Relaxed surfaces of TaNb4Fe4P4 (I4/m)

Miller indices refer to the conventional cell with roughly a = 9.9 Å, c = 3.5 Å. A slab's termination, or an adsorbate's site, needn't be the most stable one. Unless it was free, the lattice is the bulk crystal's, which may come from another functional.

A (110) slab (16 Fe, 16 Nb, 16 P and 4 Ta atoms), relaxed in r2SCAN with the first 20 atoms held:
52
Lattice="3.4874 0 0 0 14.2507 0 0 0 28.0685" pbc="T T F"
P 1.744 1.401 11.982
Fe 1.744 3.72 12.022
P 0 8.527 11.982
Fe 0 10.845 12.022
Nb 1.744 6.656 12.096
Nb 0 13.781 12.096
Fe 0 2.249 13.179
Fe 1.744 9.374 13.179
Fe 0 4.877 13.493
Fe 1.744 12.002 13.493
Nb 1.744 0.469 14.575
Fe 1.744 3.405 14.65
Nb 0 7.595 14.575
Fe 0 10.531 14.65
P 1.744 5.724 14.69
P 0 12.849 14.69
P 0 2.209 15.497
P 1.744 9.334 15.497
Nb 0 4.802 16.429
Nb 1.744 11.928 16.429
P 0 5.682 7.498
P 1.744 12.807 7.498
Nb 0 0.403 7.682
Fe 0 3.435 7.719
Nb 1.744 7.528 7.682
Fe 1.744 10.56 7.719
P 1.744 2.177 8.244
P 0 9.303 8.244
Nb 1.744 4.74 9.296
Nb 0 11.865 9.296
Ta 0 7.115 9.771
Ta 1.744 14.24 9.771
Nb 0 2.325 10.243
Nb 1.744 9.451 10.243
P 0 4.916 11.172
P 1.744 12.042 11.172
Ta 0 0.01 16.913
Ta 1.744 7.135 16.913
Nb 1.744 2.355 17.374
Nb 0 9.48 17.374
P 1.744 4.902 18.276
P 0 12.028 18.276
Nb 0 6.643 19.106
Nb 1.744 13.769 19.106
P 0 1.368 19.224
Fe 0 3.773 19.246
P 1.744 8.493 19.224
Fe 1.744 10.899 19.246
Fe 1.744 2.399 20.181
Fe 0 9.525 20.181
Fe 1.744 4.835 20.637
Fe 0 11.96 20.637

A (110) slab (16 Fe, 16 Nb, 16 P and 4 Ta atoms, net moment 0.5 μB), relaxed in r2SCAN with the first 20 atoms held:
52
Lattice="3.4874 0 0 0 14.2507 0 0 0 29.1507" pbc="T T F"
P 1.744 4.917 12.571
P 0 12.042 12.571
P 0 1.401 13.379
Fe 0 3.72 13.419
P 1.744 8.527 13.379
Fe 1.744 10.845 13.419
Nb 0 6.656 13.493
Nb 1.744 13.781 13.493
Fe 1.744 2.249 14.575
Fe 0 9.374 14.575
Fe 1.744 4.877 14.89
Fe 0 12.002 14.89
Nb 0 0.469 15.972
Fe 0 3.405 16.047
Nb 1.744 7.595 15.972
Fe 1.744 10.531 16.047
P 0 5.724 16.087
P 1.744 12.849 16.087
P 1.744 2.209 16.894
P 0 9.334 16.894
Fe 1.744 9.401 7.448
Fe 0 4.565 7.932
Fe 1.744 11.836 7.904
Fe 0 10.468 8.838
P 0 12.883 8.834
P 1.744 5.718 8.87
Nb 1.744 0.463 9.039
Fe 1.744 3.382 8.991
Nb 0 7.588 8.968
P 0 2.226 9.654
P 1.744 9.339 9.808
Nb 0 4.78 10.738
Nb 1.744 11.903 10.698
Ta 0 0 11.155
Ta 1.744 7.114 11.163
Nb 1.744 2.336 11.635
Nb 0 9.449 11.667
Nb 1.744 4.793 17.828
Nb 0 11.935 17.831
Ta 1.744 0.013 18.306
Ta 0 7.129 18.299
Nb 0 2.358 18.725
Nb 1.744 9.497 18.78
P 0 4.912 19.803
P 1.744 12.085 19.841
Fe 0 10.806 20.349
Nb 1.744 6.677 20.398
Nb 0 13.866 20.428
Fe 1.744 3.77 20.473
P 1.744 1.45 20.612
P 0 8.541 20.56
Fe 0 2.597 21.534

A (100) slab (16 Fe, 16 Nb, 16 P and 4 Ta atoms), relaxed in r2SCAN:
52
Lattice="3.4874 0 0 0 10.0768 0 0 0 35.1206" pbc="T T F"
P 0 0.64 7.49
Nb 1.744 8.968 8.191
Nb 1.744 2.022 8.815
Fe 0 4.24 8.825
Fe 1.744 5.998 9.12
P 0 7.536 9.344
Ta 0 0.035 10.027
P 0 2.594 10.605
Fe 1.744 4.063 10.773
Fe 0 5.888 11.006
Nb 1.744 8.092 11.32
Nb 1.744 1.327 12.019
P 1.744 5.617 12.487
P 0 9.502 12.553
Nb 0 3.727 13.066
Nb 0 7.011 13.741
Fe 1.744 9.249 13.994
Fe 0 1.039 14.242
P 1.744 2.489 14.476
Ta 1.744 5.039 15.04
P 1.744 7.595 15.61
Fe 0 9.033 15.865
Fe 1.744 0.815 16.076
Nb 0 3.066 16.357
Nb 0 6.349 17.017
P 0 0.569 17.525
P 1.744 4.469 17.596
Nb 1.744 8.766 18.104
Nb 1.744 1.973 18.764
Fe 0 4.223 19.044
Fe 1.744 6.082 19.256
P 0 7.521 19.511
Ta 0 -0.001 20.081
P 0 2.55 20.644
Fe 1.744 4 20.879
Fe 0 5.866 21.127
Nb 1.744 8.104 21.379
Nb 1.744 1.311 22.054
P 1.744 5.613 22.568
P 0 9.499 22.634
Nb 0 3.712 23.102
Nb 0 7.023 23.801
Fe 1.744 9.227 24.114
Fe 0 0.975 24.348
P 1.744 2.445 24.516
Ta 1.744 5.003 25.094
P 1.744 7.579 25.777
Fe 0 9.117 26.001
Fe 1.744 0.798 26.295
Nb 0 3.016 26.305
Nb 0 6.147 26.929
P 1.744 4.399 27.631

A (121) slab (32 Fe, 32 Nb, 32 P and 8 Ta atoms), relaxed in r2SCAN:
104
Lattice="10.6632 0 0 -2.2811 12.041 0 0 0 26.6233" pbc="T T F"
Fe 7.352 11.618 7.704
P 8.951 1.777 7.855
P 2.513 7.732 7.994
Fe 5.712 9.809 8.164
Fe 7.386 0.025 8.443
P -1.567 10.461 8.646
Nb 6.639 2.677 8.746
P 4.857 4.449 8.721
Fe 1.148 5.945 8.655
Nb 0.195 8.666 8.758
P 5.313 0.399 9.232
Nb 9.585 3.793 9.229
P -1.111 6.381 9.225
Nb 3.171 9.831 9.176
Ta 7.165 5.471 9.302
Ta 0.693 11.496 9.317
Nb 0.569 0.993 9.42
Nb 4.697 6.987 9.395
Nb 3.716 2.247 9.904
Fe 2.958 4.887 9.908
Nb 7.918 8.223 9.909
Fe 7.071 10.859 9.909
Fe 8.635 1.224 10.146
P 1.362 3.272 10.135
Fe 2.144 7.329 10.295
P 5.511 9.185 10.379
P 7.781 3.345 10.814
P 1.303 9.423 10.805
Fe 4.702 11.315 10.843
Fe 0.511 5.282 10.867
Fe 6.245 1.622 11.121
Fe -0.233 7.65 11.125
Nb 5.451 4.408 11.3
Nb -1.055 10.426 11.278
P 10.17 0.232 11.573
P 3.687 6.242 11.594
Nb 8.535 5.56 11.81
Nb 2.059 11.598 11.812
Ta 1.904 1.222 11.902
Ta 6.094 7.205 11.925
Nb -0.509 2.845 12.043
Nb 3.644 8.871 12.099
P 4.334 2.136 12.307
P 8.518 8.137 12.333
Fe 8.241 0.68 12.624
Nb 2.556 3.983 12.576
Nb 6.752 9.993 12.58
Fe 1.754 6.697 12.661
Fe 7.438 3.106 13.002
Fe 0.943 9.109 13.004
P 0.23 5.027 13.117
P 4.435 11.058 13.135
P 6.64 5.189 13.505
P 0.154 11.199 13.488
Fe 5.927 1.107 13.619
Fe -0.568 7.11 13.621
Nb 0.118 0.223 14.043
Fe 5.116 3.519 13.962
Nb 4.314 6.233 14.047
Fe -1.371 9.536 13.999
P 9.015 2.079 14.29
P 2.536 8.079 14.315
Nb 3.225 1.345 14.524
Nb 7.379 7.371 14.579
Ta 0.776 3.011 14.698
Ta 4.966 8.993 14.721
Nb 8.998 4.655 14.812
Nb 2.53 10.658 14.811
P 3.183 3.973 15.029
P 7.362 9.983 15.049
Nb 1.419 5.808 15.322
Nb 5.643 11.831 15.344
Fe 7.103 2.565 15.498
Fe 0.625 8.594 15.502
P 5.567 0.792 15.818
Fe 6.359 4.934 15.755
P -0.911 6.87 15.809
Fe -0.113 10.942 15.78
P 1.358 1.03 16.244
Fe 4.726 2.886 16.327
P 5.508 6.943 16.487
Fe 8.898 8.991 16.477
Nb 9.616 1.993 16.713
Fe 3.912 5.329 16.714
Nb 3.154 7.968 16.719
Fe 8.181 11.397 16.713
Nb 2.173 3.229 17.227
Nb 6.301 9.222 17.203
Ta -0.295 4.745 17.32
Ta 3.896 10.761 17.306
Nb 3.699 0.385 17.447
P 7.981 3.834 17.398
Nb 7.948 6.422 17.393
P 1.557 9.817 17.391
Nb 6.675 1.549 17.865
P 2.013 5.766 17.901
Nb 0.231 7.538 17.876
Fe 5.722 4.271 17.967
P 6.156 11.796 17.977
Fe -0.516 10.19 18.18
Fe 1.156 0.407 18.459
P 4.358 2.484 18.629
P 8.583 8.438 18.768
Fe 7.9 10.638 18.919

A (211) slab (32 Fe, 32 Nb, 32 P and 8 Ta atoms), relaxed in r2SCAN with the first 38 atoms held:
104
Lattice="10.6632 0 0 2.2811 12.041 0 0 0 25.7414" pbc="T T F"
Fe 5.129 0.178 11.179
Fe 11.601 6.198 11.179
Fe 5.489 2.675 11.601
Fe 11.961 8.695 11.601
Nb 2.95 4.124 11.703
Nb 9.422 10.144 11.703
Ta 1.141 1.804 11.764
Nb 5.804 5.505 11.825
Ta 7.613 7.825 11.764
Nb 12.276 11.525 11.825
Fe 7.455 0.933 11.927
Fe 3.264 6.954 11.927
Fe 7.815 3.43 12.35
Fe 3.624 9.451 12.35
P 9.391 1.783 12.775
P 5.2 7.804 12.775
Nb 10.508 4.157 12.966
P 8.152 5.586 13.005
Nb 6.317 10.177 12.966
P 3.961 11.607 13.005
Nb 3.577 1.256 13.32
P 1.742 5.847 13.281
Nb 10.049 7.276 13.32
P 8.214 11.867 13.281
P 4.693 3.629 13.511
P 11.166 9.649 13.511
Fe 6.27 1.982 13.937
Fe 2.078 8.002 13.937
Fe 6.63 4.479 14.359
Fe 2.439 10.499 14.359
Ta 2.281 3.608 14.522
Nb 4.09 5.928 14.461
Ta 8.753 9.629 14.522
Nb 10.562 11.948 14.461
Nb 0.472 1.288 14.583
Nb 6.944 7.309 14.583
Fe 8.596 2.737 14.685
Fe 4.405 8.758 14.685
P 5.914 2.034 7.478
P 1.723 8.054 7.478
Nb 8.049 0.602 7.726
P 10.013 2.2 7.704
Nb 3.858 6.623 7.726
P 5.822 8.22 7.704
P 8.763 5.996 7.911
P 4.572 12.017 7.911
Nb 7.789 3.613 8.026
Nb 3.598 9.634 8.026
Fe 10.43 4.386 8.399
Fe 6.239 10.407 8.399
Fe 4.323 0.854 8.635
Fe 10.795 6.874 8.635
Ta 10.627 0.038 8.998
Nb 1.746 2.269 8.994
Fe 2.104 5.058 9.017
Ta 6.436 6.059 8.998
Nb 8.218 8.289 8.994
Fe 8.576 11.078 9.017
Nb 4.7 3.686 9.105
Nb 11.172 9.706 9.105
Fe 6.62 1.597 9.658
Fe 2.429 7.618 9.658
P 4.011 5.953 10.058
P 10.483 11.973 10.058
Nb 9.343 2.355 10.231
Nb 5.152 8.376 10.231
P 6.98 3.818 10.295
P 2.789 9.839 10.295
P 11.273 4.046 10.508
P 7.082 10.067 10.508
Nb 8.932 5.458 10.553
Nb 4.741 11.479 10.553
P 3.587 1.811 10.692
P 10.059 7.832 10.692
Fe 8.969 5.271 15.135
Fe 4.778 11.291 15.135
P 10.513 3.609 15.493
P 6.322 9.629 15.493
P 2.838 1.397 15.745
Nb 11.652 5.954 15.696
P 9.31 7.417 15.745
Nb 7.461 11.975 15.696
Nb 4.693 3.05 15.987
Nb 11.166 9.071 15.987
P 6.989 1.599 16.265
P 2.798 7.62 16.265
Fe 7.432 3.784 16.6
P 5.708 5.284 16.599
Fe 3.241 9.804 16.6
P 12.18 11.305 16.599
Nb 9.463 1.692 16.901
Nb 5.272 7.712 16.901
Fe 1.283 0.205 17.048
Fe 7.755 6.226 17.048
Nb 1.53 3.026 17.194
Ta 3.26 5.286 17.162
Nb 8.002 9.046 17.194
Ta 9.732 11.306 17.162
Fe 9.677 4.438 17.483
Fe 5.486 10.459 17.483
Fe 3.559 0.812 17.817
Fe 10.031 6.832 17.817
P 1.027 5.23 18.339
P 7.499 11.251 18.339

A (310) slab (32 Fe, 32 Nb, 32 P and 8 Ta atoms), relaxed in r2SCAN:
104
Lattice="3.4874 0 0 0 31.8656 0 0 0 28.8846" pbc="T T F"
Nb 1.744 24.434 7.801
Ta 0 22.348 8.221
Fe 0 26.572 8.384
Fe 1.744 10.719 8.495
P 1.744 17.517 8.929
Nb 1.744 20.135 8.94
P 0 1.339 9.037
Fe 0 12.425 9.049
Nb 0 15.576 9.12
Fe 1.744 28.209 9.17
Nb 1.744 31.336 9.199
P 1.744 8.455 9.272
P 0 24.523 9.605
P 1.744 13.803 9.688
P 0 29.6 9.853
Fe 0 9.865 9.956
P 1.744 4.946 10.152
Fe 1.744 25.879 10.215
Nb 0 6.937 10.35
P 0 21.006 10.437
Nb 1.744 22.931 10.556
Nb 1.744 2.322 10.67
Nb 0 18.33 10.688
Fe 1.744 11.646 10.751
Fe 0 27.523 10.958
Ta 1.744 16.017 11.189
Ta 0 31.851 11.278
Fe 0 4.33 11.572
Nb 0 13.666 11.744
Fe 1.744 20.315 11.751
Nb 1.744 29.528 11.896
Nb 1.744 8.902 11.982
P 0 10.9 12.052
Fe 1.744 5.982 12.313
Nb 0 24.868 12.295
P 1.744 26.83 12.317
P 0 2.237 12.58
P 1.744 18.195 12.632
Fe 0 21.968 12.563
P 0 7.292 12.969
Fe 1.744 3.534 13.311
P 1.744 23.262 13.256
P 1.744 14.579 13.369
Fe 0 19.475 13.4
Nb 0 16.556 13.522
P 0 30.495 13.493
Nb 1.744 0.623 13.564
Nb 1.744 11.837 13.658
Nb 0 27.76 13.936
Fe 0 5.249 14.078
Fe 1.744 21.174 14.236
Ta 0 9.547 14.294
Fe 0 13.877 14.649
Ta 1.744 25.505 14.592
Fe 1.744 29.802 14.808
Nb 1.744 7.291 14.95
Nb 0 23.214 15.227
Nb 0 2.562 15.322
P 1.744 4.556 15.393
Nb 1.744 18.495 15.363
Fe 1.744 15.576 15.484
P 0 20.472 15.516
P 0 11.79 15.629
Fe 0 31.517 15.575
P 1.744 27.759 15.917
P 1.744 0.949 16.306
Fe 1.744 13.083 16.322
P 0 16.856 16.252
P 0 8.221 16.568
Nb 1.744 10.183 16.59
Fe 0 29.069 16.572
P 1.744 24.151 16.833
Nb 0 26.149 16.904
Nb 0 5.523 16.99
Fe 0 14.736 17.133
Nb 1.744 21.385 17.141
Fe 1.744 30.721 17.314
Ta 1.744 3.2 17.608
Ta 0 19.034 17.696
Fe 1.744 7.528 17.928
Fe 0 23.405 18.134
Nb 0 0.863 18.216
Nb 1.744 16.722 18.197
Nb 0 12.121 18.329
P 1.744 14.045 18.447
Nb 1.744 28.113 18.536
Fe 0 9.172 18.67
P 0 30.104 18.734
Fe 1.744 25.186 18.929
P 1.744 5.452 19.033
P 0 21.248 19.198
P 1.744 10.528 19.28
P 0 26.595 19.614
Nb 0 3.715 19.687
Fe 0 6.842 19.715
P 1.744 1.846 19.849
Nb 1.744 19.475 19.765
Fe 1.744 22.626 19.837
Nb 0 14.917 19.945
P 0 17.534 19.956
Fe 0 24.331 20.391
Fe 1.744 8.479 20.501
Ta 1.744 12.704 20.664
Nb 0 10.618 21.084

A (210) slab (24 Fe, 24 Nb, 24 P and 6 Ta atoms), relaxed in r2SCAN:
78
Lattice="3.4874 0 0 0 22.5324 0 0 0 28.7588" pbc="T T F"
Fe 1.744 10.944 7.568
P 1.744 8.592 8.021
P 1.744 4.98 8.4
Fe 0 12.564 8.353
Nb 1.744 2.222 8.734
Nb 0 15.692 8.846
Ta 0 22.529 8.843
Nb 0 6.939 8.871
Fe 0 9.896 8.89
P 1.744 17.645 8.916
P 1.744 13.855 9.169
Nb 1.744 20.25 9.257
Fe 0 4.155 9.695
Fe 1.744 11.572 9.922
P 0 1.963 10.511
Fe 1.744 5.719 10.682
Nb 1.744 8.675 10.765
Nb 0 18.216 10.769
P 0 20.909 10.86
Ta 1.744 15.851 10.953
P 0 10.653 11.102
Nb 1.744 0.271 11.246
Nb 0 13.44 11.186
Fe 1.744 3.178 11.383
P 0 6.945 11.513
Fe 1.744 20.043 12.08
Fe 0 4.762 12.331
P 1.744 17.817 12.675
Nb 1.744 11.362 12.828
P 1.744 14.125 12.917
Ta 0 9.002 13.136
Fe 0 21.568 13.105
Nb 0 1.952 13.267
Nb 0 16.066 13.337
Nb 1.744 6.664 13.472
P 1.744 3.901 13.563
Fe 0 18.979 13.61
P 1.744 0.22 13.984
Fe 0 13.251 14.093
Fe 1.744 20.548 14.667
P 0 11.046 14.775
Fe 1.744 14.819 15.149
P 0 7.365 15.195
Nb 0 4.603 15.286
Nb 1.744 17.733 15.422
Nb 1.744 9.314 15.492
Ta 1.744 2.264 15.623
Fe 1.744 12.23 15.654
P 0 19.673 15.842
Nb 0 22.437 15.93
P 0 15.982 16.084
Fe 1.744 6.504 16.428
Fe 0 13.756 16.679
P 1.744 4.321 17.246
Fe 0 8.089 17.375
Nb 0 10.995 17.513
Nb 1.744 20.359 17.573
P 1.744 0.614 17.657
Ta 0 17.948 17.806
P 1.744 12.889 17.899
Nb 0 2.591 17.994
Nb 1.744 15.583 17.991
Fe 0 5.547 18.077
P 1.744 9.303 18.248
Fe 0 22.227 18.837
Fe 1.744 7.111 19.063
Nb 0 13.549 19.502
P 0 19.943 19.59
P 0 16.154 19.843
Fe 1.744 1.369 19.869
Nb 1.744 4.327 19.888
Ta 1.744 11.269 19.916
Nb 1.744 18.106 19.914
Nb 0 9.044 20.025
P 0 6.286 20.359
Fe 1.744 21.235 20.407
P 0 2.674 20.738
Fe 0 0.322 21.191

A (001) slab (24 Fe, 24 Nb, 24 P and 6 Ta atoms), relaxed in r2SCAN:
78
Lattice="10.0768 0 0 0 10.0768 0 0 0 23.6185" pbc="T T F"
P 2.467 0.699 7.31
P 9.378 2.467 7.31
P 0.699 7.61 7.31
P 7.61 9.378 7.31
Fe 5.913 0.864 7.506
Fe 0.864 4.164 7.506
Fe 9.213 5.913 7.506
Fe 4.164 9.213 7.506
Ta 0 0 7.581
Nb 3.754 2.987 7.638
Nb 7.09 3.754 7.638
Nb 2.987 6.322 7.638
Nb 6.322 7.09 7.638
Fe 3.96 0.845 9.174
Nb 8.11 1.282 9.218
Nb 1.281 1.966 9.219
P 5.643 2.495 9.173
Fe 9.232 3.96 9.174
P 2.495 4.434 9.173
Ta 5.038 5.038 9.191
P 7.581 5.642 9.173
Fe 0.845 6.117 9.174
P 4.434 7.581 9.173
Nb 8.795 8.11 9.219
Nb 1.966 8.795 9.218
Fe 6.117 9.231 9.174
Ta 0 0 10.931
Fe 5.852 1.028 10.887
Nb 3.733 3.054 10.942
Nb 7.023 3.733 10.942
Fe 1.028 4.224 10.887
Fe 9.049 5.852 10.887
Nb 3.054 6.344 10.942
Nb 6.344 7.023 10.942
Fe 4.224 9.049 10.887
P 2.563 0.579 10.957
P 9.498 2.563 10.957
P 0.579 7.514 10.957
P 7.514 9.498 10.957
Fe 4.011 0.814 12.732
Nb 8.092 1.305 12.676
Nb 1.305 1.984 12.676
P 5.617 2.476 12.661
Fe 9.263 4.01 12.732
P 2.476 4.46 12.661
Ta 5.038 5.038 12.688
P 7.601 5.617 12.661
Fe 0.814 6.066 12.732
P 4.46 7.601 12.661
Nb 8.771 8.092 12.676
Nb 1.984 8.772 12.676
Fe 6.066 9.263 12.732
Ta 0 0 14.427
P 2.543 0.604 14.446
Fe 5.884 1.079 14.445
P 9.473 2.543 14.445
Nb 3.757 3.072 14.4
Nb 7.005 3.757 14.4
Fe 1.079 4.193 14.445
Fe 8.998 5.884 14.445
Nb 3.072 6.32 14.4
Nb 6.32 7.005 14.4
P 0.604 7.534 14.445
Fe 4.193 8.998 14.445
P 7.534 9.473 14.446
Nb 8.025 1.284 15.981
Nb 1.284 2.052 15.981
Ta 5.038 5.038 16.038
Nb 8.793 8.025 15.981
Nb 2.051 8.793 15.981
Fe 4.175 0.874 16.112
Fe 9.203 4.174 16.112
Fe 0.874 5.902 16.112
Fe 5.902 9.203 16.112
P 5.737 2.571 16.308
P 2.571 4.339 16.308
P 7.505 5.737 16.308
P 4.339 7.506 16.308

A (130) slab (32 Fe, 32 Nb, 32 P and 8 Ta atoms), relaxed in r2SCAN:
104
Lattice="3.4874 0 0 0 31.8656 0 0 0 27.6462" pbc="T T F"
Ta 0 0.115 7.705
P 1.744 13.356 7.663
P 0 29.475 7.684
Fe 0 11.772 7.838
P 1.744 6.071 8.043
P 0 22.025 8.06
Fe 1.744 27.806 8.057
Fe 1.744 10.001 8.193
Fe 0 25.972 8.259
Nb 0 7.818 8.852
Nb 1.744 23.768 8.881
Nb 1.744 1.814 9.077
Nb 0 17.886 9.103
Nb 0 4.517 9.178
Nb 1.744 20.46 9.202
Nb 0 14.375 9.288
Nb 1.744 30.457 9.383
Fe 1.744 12.226 9.71
P 1.744 16.185 9.747
Fe 0 28.231 9.755
Fe 0 10.421 10.077
Fe 1.744 26.344 10.132
P 0 0.289 10.201
P 1.744 8.968 10.374
P 0 24.887 10.409
Ta 1.744 6.384 10.623
Ta 0 22.304 10.641
P 1.744 3.823 10.884
P 0 19.72 10.902
Fe 1.744 18.236 11.057
Fe 0 2.383 11.158
P 0 12.502 11.163
P 1.744 28.387 11.244
Fe 0 16.4 11.391
Fe 1.744 0.465 11.605
Nb 1.744 14.244 11.9
Nb 0 30.11 12.019
Nb 0 8.255 12.114
Nb 1.744 24.17 12.146
Nb 1.744 10.903 12.307
Nb 0 26.778 12.4
Nb 0 4.936 12.505
Nb 1.744 20.852 12.518
Fe 1.744 2.717 12.939
Fe 0 18.621 12.92
P 1.744 6.651 13.243
Fe 0 0.839 13.341
Fe 1.744 16.819 13.29
P 0 22.563 13.252
P 0 15.378 13.502
P 1.744 31.238 13.612
Ta 0 12.787 13.773
Ta 1.744 28.638 13.873
P 0 10.187 14.034
P 1.744 26.047 14.143
Fe 1.744 8.721 14.306
P 0 2.908 14.404
P 1.744 18.862 14.393
Fe 0 24.607 14.355
Fe 0 6.842 14.708
Fe 1.744 22.804 14.725
Nb 1.744 4.623 15.142
Nb 0 20.573 15.127
Nb 1.744 14.647 15.245
Nb 0 30.522 15.339
Nb 1.744 1.304 15.533
Nb 0 17.255 15.5
Nb 1.744 11.315 15.628
Nb 0 27.181 15.745
Fe 0 9.094 16.041
Fe 1.744 25.025 16.254
P 0 13.038 16.402
Fe 1.744 7.176 16.49
P 1.744 28.923 16.483
Fe 0 23.19 16.588
P 1.744 21.705 16.743
P 0 5.736 16.764
Ta 0 3.176 17.024
Ta 1.744 19.122 17.004
P 1.744 16.538 17.236
P 0 0.591 17.273
P 1.744 9.271 17.445
Fe 0 15.081 17.513
Fe 1.744 31.004 17.57
Fe 1.744 13.195 17.891
P 0 25.24 17.898
Fe 0 29.199 17.936
Nb 0 10.969 18.263
Nb 0 20.965 18.443
Nb 1.744 27.05 18.358
Nb 1.744 5.043 18.47
Nb 1.744 23.539 18.542
Nb 0 7.746 18.569
Nb 1.744 1.742 18.795
Nb 0 17.658 18.764
Fe 1.744 15.453 19.386
Fe 0 31.423 19.453
P 0 3.488 19.605
Fe 0 13.62 19.589
P 1.744 19.4 19.585
Fe 1.744 29.652 19.808
Ta 1.744 9.446 19.942
P 1.744 11.952 19.961
P 0 28.068 19.984

A (101) slab (32 Fe, 32 Nb, 32 P and 8 Ta atoms), relaxed in r2SCAN with the first 36 atoms held:
104
Lattice="10.0768 0 0 0 10.6632 0 0 0 27.5879" pbc="T T F"
Fe 4.22 0.157 11.426
Fe 9.259 5.489 11.426
P 5.609 4.06 11.921
P 0.571 9.391 11.921
Nb 1.311 3.577 12.088
Nb 6.349 8.908 12.088
Nb 8.102 2.95 12.305
Nb 3.064 8.281 12.305
Fe 3.998 2.484 12.466
Fe 9.036 7.815 12.466
Fe 6.079 0.938 13.001
Fe 1.04 6.27 13.001
Nb 1.975 0.472 13.162
Nb 7.013 5.804 13.162
Nb 3.728 5.176 13.379
Nb 8.766 10.508 13.379
P 9.506 4.693 13.547
P 4.467 10.025 13.547
Fe 5.856 3.264 14.041
Fe 0.818 8.596 14.041
P 2.553 2.821 14.195
P 7.591 8.152 14.195
Ta 0 2.281 14.382
Ta 5.038 7.613 14.382
P 7.524 1.742 14.568
P 2.486 7.073 14.568
Fe 4.22 1.298 14.722
Fe 9.259 6.63 14.722
P 5.609 5.2 15.216
P 0.571 10.532 15.216
Nb 1.311 4.717 15.384
Nb 6.349 10.049 15.384
Nb 8.102 4.09 15.601
Nb 3.064 9.422 15.601
Fe 3.998 3.624 15.762
Fe 9.036 8.956 15.762
P 2.414 0.637 7.561
P 7.453 5.969 7.561
Fe 5.892 0.88 7.67
Fe 0.854 6.212 7.67
P 2.582 4.735 7.889
P 7.62 10.067 7.889
Ta 10.072 0.108 7.987
Ta 5.033 5.44 7.987
Fe 9.178 4.545 8.14
Fe 4.139 9.877 8.14
P 5.677 3.054 8.427
P 0.639 8.385 8.427
Nb 1.329 2.509 8.903
Nb 6.368 7.84 8.903
Fe 3.988 1.434 9.084
Nb 8.089 1.773 9.12
Fe 9.027 6.766 9.084
Nb 3.051 7.105 9.12
Fe 1.041 5.111 9.719
Fe 6.079 10.443 9.719
Nb 6.994 4.706 9.903
Nb 1.955 10.038 9.903
Nb 3.75 4.06 10.091
Nb 8.789 9.391 10.091
P 9.481 3.552 10.234
P 4.443 8.884 10.234
Fe 5.817 2.124 10.635
Fe 0.778 7.456 10.635
P 2.587 1.71 10.901
P 7.625 7.042 10.901
Ta 0.008 1.151 11.082
Ta 5.046 6.483 11.082
P 7.52 0.612 11.29
P 2.482 5.943 11.29
Fe 6.093 2.069 16.328
Fe 1.054 7.401 16.328
Nb 1.965 1.596 16.477
Nb 7.003 6.928 16.477
Nb 8.804 1.003 16.659
Nb 3.766 6.335 16.659
P 4.484 0.48 16.821
P 9.522 5.812 16.821
Fe 5.854 4.463 17.369
Fe 0.815 9.795 17.369
P 2.552 4.017 17.46
P 7.59 9.349 17.46
Ta 0.016 3.385 17.67
Ta 5.054 8.716 17.67
P 7.474 2.905 17.891
P 2.435 8.237 17.891
Fe 4.198 2.465 17.954
Fe 9.236 7.796 17.954
Nb 6.335 0.577 18.637
Nb 1.296 5.909 18.637
P 0.672 0.939 18.744
P 5.711 6.271 18.744
Nb 8.126 5.231 18.777
Nb 3.088 10.562 18.777
Fe 3.807 4.91 19.1
Fe 8.845 10.241 19.1
Nb 2.208 2.763 19.557
Fe 5.753 3.374 19.552
Nb 7.247 8.095 19.557
Fe 0.715 8.705 19.552
Nb 8.787 2.099 19.723
Nb 3.749 7.431 19.723
P 4.42 1.569 20.14
P 9.458 6.9 20.14

A (120) slab (24 Fe, 24 Nb, 24 P and 6 Ta atoms), relaxed in r2SCAN:
78
Lattice="3.4874 0 0 0 22.5324 0 0 0 31.2433" pbc="T T F"
P 0 12.928 7.504
Nb 1.744 14.692 8.136
Fe 0 18.871 8.363
Nb 1.744 11.691 8.919
Fe 1.744 17.419 8.999
P 0 16.12 9.292
P 1.744 19.682 9.598
Ta 0 13.558 10.046
Nb 0 21.385 10.339
Fe 1.744 3.112 10.588
P 0 10.947 10.591
Fe 1.744 9.449 11.014
Nb 0 18.213 11.103
Fe 0 1.662 11.239
Nb 1.744 15.619 11.204
P 1.744 0.35 11.454
Fe 0 7.756 11.56
P 0 3.931 11.84
Nb 1.744 12.335 12.097
Ta 1.744 20.3 12.221
Nb 1.744 5.702 12.514
P 0 14.165 12.557
Fe 0 10.215 12.788
P 1.744 17.766 12.883
Nb 1.744 2.458 13.311
Fe 1.744 8.455 13.347
Fe 0 16.354 13.337
Nb 0 22.369 13.39
P 0 7.071 13.865
Fe 1.744 14.561 13.972
P 1.744 10.619 14.227
Nb 0 19.116 14.314
Ta 0 4.523 14.459
Nb 0 12.428 14.729
P 1.744 20.943 14.759
P 0 1.99 15.098
Fe 1.744 16.965 15.058
Fe 1.744 0.586 15.523
Nb 0 9.199 15.56
Nb 1.744 6.573 15.684
Fe 0 15.186 15.72
P 1.744 13.782 16.145
Fe 0 21.34 16.184
Nb 1.744 3.344 16.514
P 0 17.361 16.483
Ta 1.744 11.249 16.785
Nb 1.744 19.189 16.928
P 0 5.153 17.016
Fe 0 1.211 17.271
P 1.744 8.701 17.379
Fe 0 7.317 17.897
Nb 0 13.314 17.932
Nb 1.744 15.936 17.853
Fe 1.744 21.95 17.906
P 0 20.538 18.359
Fe 1.744 5.557 18.455
P 1.744 1.607 18.686
Nb 0 10.071 18.729
Ta 0 18.004 19.021
Nb 0 3.437 19.146
P 1.744 11.842 19.403
Fe 1.744 8.016 19.683
P 0 15.422 19.789
Nb 0 0.153 20.038
Fe 1.744 14.111 20.003
Nb 1.744 20.092 20.139
Fe 0 6.323 20.23
P 1.744 4.825 20.652
Fe 0 12.661 20.655
Nb 1.744 16.92 20.903
Ta 1.744 2.214 21.197
P 0 18.622 21.644
P 1.744 22.184 21.951
Fe 0 20.885 22.244
Nb 0 4.081 22.324
Fe 1.744 19.433 22.88
Nb 0 1.079 23.107
P 1.744 2.843 23.739
